Relaxed structures: CaMg5P4

Films of CaMg5P4 with (11-20) faces were cut to different thicknesses. Each has the bulk's composition, and bare surfaces. Indices refer to the conventional cell of the ordered crystal (P-3m1). The in-plane lattice was held at the bulk's, and all atoms relaxed.

CaMg5P4 (P-3m1), relaxed in BEEF-vdW (VASP):
{"group": "P-3m1", "cell": {"a": 4.204, "c": 13.552}, "sites": [["Ca", "1a", 0, 0, 0], ["Mg", "1b", 0, 0, 0.5], ["Mg", "2d", "1/3", "2/3", 0.3292], ["Mg", "2d", "1/3", "2/3", 0.81], ["P", "2d", "1/3", "2/3", 0.1317], ["P", "2d", "1/3", "2/3", 0.613]]}

The (11-20) surface of CaMg5P4 (P-3m1), 4.2 Å film, relaxed in HSE06 (our DFT code):
20
Lattice="13.4627 0 0 0 7.2516 0 0 0 15.0885" pbc="T T F"
P 11.667 1.244 6.446
P 1.796 6.008 6.446
Mg 9.094 1.109 6.517
P 5.17 1.344 6.499
P 8.292 5.907 6.499
Mg 4.369 6.143 6.517
Mg 2.646 1.127 6.678
Mg 10.816 6.125 6.678
Ca 0 3.626 6.843
Mg 6.731 3.626 7.094
Mg 6.731 0 7.995
Ca 0 0 8.246
Mg 10.816 2.499 8.411
Mg 2.646 4.752 8.411
P 8.292 2.281 8.589
P 1.796 2.382 8.643
Mg 4.369 2.517 8.572
Mg 9.094 4.734 8.572
P 11.667 4.87 8.643
P 5.17 4.97 8.589

The (11-20) surface of CaMg5P4 (P-3m1), 4.2 Å film, relaxed in PBEsol (our DFT code):
20
Lattice="13.3485 0 0 0 7.2348 0 0 0 15.0885" pbc="T T F"
P 11.586 1.249 6.444
P 1.763 5.986 6.444
Mg 9.004 1.114 6.51
P 5.141 1.35 6.483
P 8.207 5.885 6.483
Mg 4.344 6.121 6.51
Mg 2.611 1.134 6.657
Mg 10.738 6.101 6.657
Ca 0 3.617 6.852
Mg 6.674 3.617 7.067
Mg 6.674 0 8.021
Ca 0 0 8.237
Mg 10.738 2.484 8.431
Mg 2.611 4.751 8.431
P 8.207 2.267 8.606
P 1.763 2.369 8.644
Mg 4.344 2.503 8.578
Mg 9.004 4.731 8.578
P 11.586 4.866 8.644
P 5.141 4.967 8.606

The (11-20) surface of CaMg5P4 (P-3m1), 4.2 Å film, relaxed in r2SCAN (our DFT code):
20
Lattice="13.4892 0 0 0 7.2529 0 0 0 15.0885" pbc="T T F"
Mg 9.116 1.105 6.514
P 11.689 1.241 6.451
P 5.175 1.347 6.503
P 8.314 5.906 6.503
P 1.8 6.012 6.451
Mg 4.373 6.148 6.514
Mg 2.651 1.131 6.673
Mg 10.838 6.121 6.673
Ca 0 3.626 6.844
Mg 6.745 3.626 7.097
Mg 6.745 0 7.991
Ca 0 0 8.244
Mg 10.838 2.495 8.416
Mg 2.651 4.758 8.416
P 8.314 2.279 8.585
P 1.8 2.386 8.637
Mg 4.373 2.521 8.575
Mg 9.116 4.732 8.575
P 11.689 4.867 8.637
P 5.175 4.974 8.585

The (11-20) surface of CaMg5P4 (P-3m1), 4.2 Å film, relaxed in BEEF-vdW (VASP):
20
Lattice="13.5537 0 0 0 7.2802 0 0 0 15.0885" pbc="T T F"
P 11.747 1.241 6.436
P 1.807 6.039 6.436
Mg 9.158 1.113 6.505
P 5.206 1.355 6.491
P 8.347 5.925 6.491
Mg 4.396 6.168 6.505
Mg 2.667 1.146 6.668
Mg 10.886 6.135 6.668
Ca 0 3.64 6.847
Mg 6.777 3.64 7.087
Mg 6.777 0 8.001
Ca 0 0 8.242
Mg 10.886 2.494 8.42
Mg 2.667 4.786 8.42
P 8.347 2.285 8.597
Mg 4.396 2.528 8.583
Mg 9.158 4.753 8.583
P 5.206 4.996 8.597
P 1.807 2.399 8.653
P 11.747 4.881 8.653

The (11-20) surface of CaMg5P4 (P-3m1), 6.3 Å film, relaxed in HSE06 (our DFT code):
30
Lattice="13.4627 0 0 0 7.2516 0 0 0 17.177" pbc="T T F"
P 11.555 1.284 6.372
P 5.218 1.385 6.444
P 8.244 5.867 6.444
P 1.908 5.968 6.372
Mg 8.969 1.046 6.49
Mg 4.494 6.206 6.49
Mg 2.668 1.072 6.605
Ca 0 3.626 6.644
Mg 10.795 6.18 6.605
Mg 6.731 3.626 6.929
Ca 0 0 8.588
Mg 6.731 0 8.588
Mg 10.901 2.289 8.588
P 1.733 2.442 8.588
Mg 4.416 2.409 8.588
P 8.293 2.368 8.588
Mg 9.047 4.843 8.588
P 11.729 4.809 8.588
P 5.17 4.884 8.588
Mg 2.562 4.963 8.588
Mg 6.731 3.626 10.248
Ca 0 3.626 10.533
Mg 2.668 1.072 10.572
Mg 10.795 6.18 10.572
Mg 8.969 1.046 10.687
P 5.218 1.385 10.733
P 8.244 5.867 10.733
Mg 4.494 6.206 10.687
P 11.555 1.284 10.805
P 1.908 5.968 10.805

The (11-20) surface of CaMg5P4 (P-3m1), 6.3 Å film, relaxed in PBEsol (our DFT code):
30
Lattice="13.3485 0 0 0 7.2348 0 0 0 17.177" pbc="T T F"
P 11.483 1.29 6.37
P 5.194 1.376 6.437
P 1.866 5.944 6.37
P 8.154 5.859 6.437
Mg 8.881 1.062 6.471
Mg 4.468 6.173 6.471
Mg 2.634 1.07 6.594
Mg 10.715 6.165 6.594
Ca 0 3.617 6.657
Mg 6.674 3.617 6.911
Ca 0 0 8.588
Mg 6.674 0 8.588
Mg 10.819 2.283 8.588
P 1.702 2.431 8.588
Mg 4.383 2.398 8.588
P 8.219 2.36 8.588
Mg 8.966 4.837 8.588
P 11.647 4.803 8.588
P 5.129 4.875 8.588
Mg 2.53 4.952 8.588
Mg 6.674 3.617 10.266
Ca 0 3.617 10.52
Mg 2.634 1.07 10.583
Mg 10.715 6.165 10.583
Mg 8.881 1.062 10.706
P 5.194 1.376 10.74
P 8.154 5.859 10.74
Mg 4.468 6.173 10.706
P 11.483 1.29 10.807
P 1.866 5.944 10.807

The (11-20) surface of CaMg5P4 (P-3m1), 6.3 Å film, relaxed in r2SCAN (our DFT code):
30
Lattice="13.4892 0 0 0 7.2529 0 0 0 17.177" pbc="T T F"
P 11.583 1.281 6.38
P 5.22 1.386 6.449
P 8.269 5.867 6.449
P 1.906 5.972 6.38
Mg 8.995 1.047 6.488
Mg 4.494 6.206 6.488
Mg 2.669 1.078 6.598
Ca 0 3.626 6.643
Mg 10.82 6.175 6.598
Mg 6.745 3.626 6.929
Ca 0 0 8.588
Mg 6.745 0 8.588
Mg 10.922 2.295 8.588
P 1.736 2.442 8.588
Mg 4.415 2.417 8.588
P 8.312 2.365 8.588
Mg 9.074 4.836 8.588
P 11.753 4.81 8.588
P 5.177 4.888 8.588
Mg 2.567 4.958 8.588
Mg 6.745 3.626 10.248
Ca 0 3.626 10.534
Mg 2.669 1.078 10.579
Mg 10.82 6.175 10.579
Mg 8.995 1.047 10.689
P 5.22 1.386 10.728
P 8.269 5.867 10.728
Mg 4.494 6.206 10.689
P 11.583 1.281 10.797
P 1.906 5.972 10.797

The (11-20) surface of CaMg5P4 (P-3m1), 6.3 Å film, relaxed in BEEF-vdW (VASP):
30
Lattice="13.5537 0 0 0 7.2802 0 0 0 17.177" pbc="T T F"
P 11.638 1.287 6.358
P 5.248 1.39 6.427
P 8.306 5.891 6.427
P 1.916 5.993 6.358
Mg 9.043 1.055 6.476
Mg 4.511 6.225 6.476
Mg 2.683 1.088 6.576
Ca 0 3.64 6.633
Mg 10.871 6.192 6.576
Mg 6.777 3.64 6.912
Ca 0 0 8.588
Mg 6.777 0 8.588
Mg 10.975 2.298 8.588
Mg 4.444 2.409 8.588
P 8.353 2.379 8.588
P 1.742 2.455 8.588
P 11.812 4.825 8.588
P 5.201 4.901 8.588
Mg 9.109 4.871 8.588
Mg 2.579 4.983 8.588
Mg 6.777 3.64 10.265
Ca 0 3.64 10.543
Mg 2.683 1.088 10.601
Mg 10.871 6.192 10.601
Mg 9.043 1.055 10.701
Mg 4.511 6.225 10.701
P 11.638 1.287 10.819
P 5.248 1.39 10.75
P 8.306 5.891 10.75
P 1.916 5.993 10.819

The (11-20) surface of CaMg5P4 (P-3m1), 8.4 Å film, relaxed in HSE06 (our DFT code):
40
Lattice="13.4627 0 0 0 7.2516 0 0 0 19.2654" pbc="T T F"
P 11.615 1.249 6.375
P 1.848 6.002 6.375
Mg 9.047 1.086 6.484
P 5.222 1.346 6.51
P 8.241 5.906 6.51
Mg 4.416 6.166 6.484
Mg 2.676 1.096 6.639
Mg 10.787 6.155 6.639
Ca 0 3.626 6.66
Mg 6.731 3.626 6.992
Mg 6.731 0 8.333
Ca 0 0 8.424
P 8.305 2.352 8.545
Mg 10.936 2.356 8.523
Mg 2.527 4.895 8.523
P 5.157 4.9 8.545
P 1.74 2.445 8.557
Mg 4.417 2.457 8.615
Mg 9.046 4.795 8.615
P 11.722 4.807 8.557
Mg 9.046 1.169 10.65
P 11.722 1.181 10.708
Mg 2.527 1.27 10.742
P 5.157 1.274 10.72
P 8.305 5.978 10.72
Mg 10.936 5.982 10.742
P 1.74 6.071 10.708
Mg 4.417 6.082 10.65
Ca 0 3.626 10.842
Mg 6.731 3.626 10.932
Mg 6.731 0 12.273
Ca 0 0 12.605
Mg 10.787 2.529 12.626
Mg 2.676 4.722 12.626
P 8.241 2.28 12.755
Mg 4.416 2.54 12.781
Mg 9.047 4.712 12.781
P 5.222 4.972 12.755
P 1.848 2.377 12.891
P 11.615 4.875 12.891

The (11-20) surface of CaMg5P4 (P-3m1), 8.4 Å film, relaxed in PBEsol (our DFT code):
40
Lattice="13.3485 0 0 0 7.2348 0 0 0 19.2654" pbc="T T F"
P 11.523 1.26 6.385
P 1.825 5.975 6.385
Mg 8.936 1.096 6.499
P 5.207 1.339 6.511
P 8.142 5.895 6.511
Mg 4.413 6.139 6.499
Mg 2.646 1.093 6.619
Mg 10.703 6.141 6.619
Ca 0 3.617 6.668
Mg 6.674 3.617 6.973
Ca 0 0 8.426
Mg 6.674 0 8.433
Mg 10.855 2.357 8.54
Mg 2.493 4.878 8.54
P 1.695 2.43 8.554
Mg 4.364 2.446 8.602
P 8.221 2.361 8.578
Mg 8.985 4.789 8.602
P 11.653 4.804 8.554
P 5.127 4.874 8.578
Mg 8.985 1.172 10.664
P 11.653 1.187 10.712
Mg 2.493 1.261 10.726
P 5.127 1.257 10.687
P 1.695 6.048 10.712
P 8.221 5.978 10.687
Mg 10.855 5.974 10.726
Mg 4.364 6.063 10.664
Ca 0 3.617 10.839
Mg 6.674 3.617 10.832
Mg 6.674 0 12.293
Ca 0 0 12.598
Mg 10.703 2.524 12.646
Mg 2.646 4.711 12.646
P 8.142 2.278 12.755
Mg 4.413 2.522 12.766
Mg 8.936 4.713 12.766
P 5.207 4.957 12.755
P 1.825 2.357 12.88
P 11.523 4.878 12.88

The (11-20) surface of CaMg5P4 (P-3m1), 8.4 Å film, relaxed in r2SCAN (our DFT code):
40
Lattice="13.4892 0 0 0 7.2529 0 0 0 19.2654" pbc="T T F"
P 11.64 1.247 6.383
P 1.849 6.005 6.383
Mg 9.07 1.086 6.484
P 5.224 1.346 6.514
P 8.265 5.907 6.514
Mg 4.419 6.167 6.484
Mg 2.677 1.102 6.631
Mg 10.812 6.151 6.631
Ca 0 3.626 6.66
Mg 6.745 3.626 6.997
Mg 6.745 0 8.332
Ca 0 0 8.423
P 8.329 2.352 8.547
Mg 10.959 2.359 8.527
Mg 2.53 4.894 8.527
P 5.16 4.901 8.547
P 1.743 2.444 8.557
Mg 4.417 2.459 8.615
Mg 9.072 4.794 8.615
P 11.746 4.809 8.557
Mg 9.072 1.167 10.651
P 11.746 1.182 10.709
Mg 2.53 1.267 10.739
P 5.16 1.274 10.718
P 8.329 5.979 10.718
Mg 10.959 5.986 10.739
P 1.743 6.071 10.709
Mg 4.417 6.086 10.651
Ca 0 3.626 10.843
Mg 6.745 3.626 10.933
Mg 6.745 0 12.268
Ca 0 0 12.606
Mg 10.812 2.525 12.635
Mg 2.677 4.728 12.635
P 8.265 2.28 12.752
Mg 4.419 2.54 12.781
Mg 9.07 4.713 12.781
P 5.224 4.972 12.752
P 1.849 2.379 12.883
P 11.64 4.874 12.883

The (11-20) surface of CaMg5P4 (P-3m1), 8.4 Å film, relaxed in BEEF-vdW (VASP):
40
Lattice="13.5537 0 0 0 7.2802 0 0 0 19.2654" pbc="T T F"
P 11.695 1.251 6.354
P 1.859 6.029 6.354
Mg 9.114 1.094 6.461
P 5.255 1.354 6.487
P 8.299 5.926 6.487
Mg 4.44 6.186 6.461
Mg 2.694 1.113 6.611
Ca 0 3.64 6.65
Mg 10.86 6.167 6.611
Mg 6.777 3.64 6.968
Mg 6.777 0 8.318
Ca 0 0 8.41
P 8.361 2.359 8.542
Mg 11.004 2.361 8.516
Mg 2.549 4.92 8.516
P 5.193 4.921 8.542
P 1.753 2.459 8.553
Mg 4.446 2.467 8.606
Mg 9.108 4.814 8.606
P 11.801 4.822 8.553
Mg 9.108 1.174 10.66
P 11.801 1.182 10.713
Mg 2.549 1.28 10.75
P 5.193 1.281 10.724
P 8.361 5.999 10.724
Mg 11.004 6.001 10.75
P 1.753 6.099 10.713
Mg 4.446 6.107 10.66
Ca 0 3.64 10.855
Mg 6.777 3.64 10.947
Mg 6.777 0 12.298
Ca 0 0 12.616
Mg 10.86 2.527 12.655
Mg 2.694 4.753 12.655
P 8.299 2.286 12.779
Mg 4.44 2.546 12.804
Mg 9.114 4.734 12.804
P 5.255 4.994 12.779
P 1.859 2.389 12.912
P 11.695 4.891 12.912
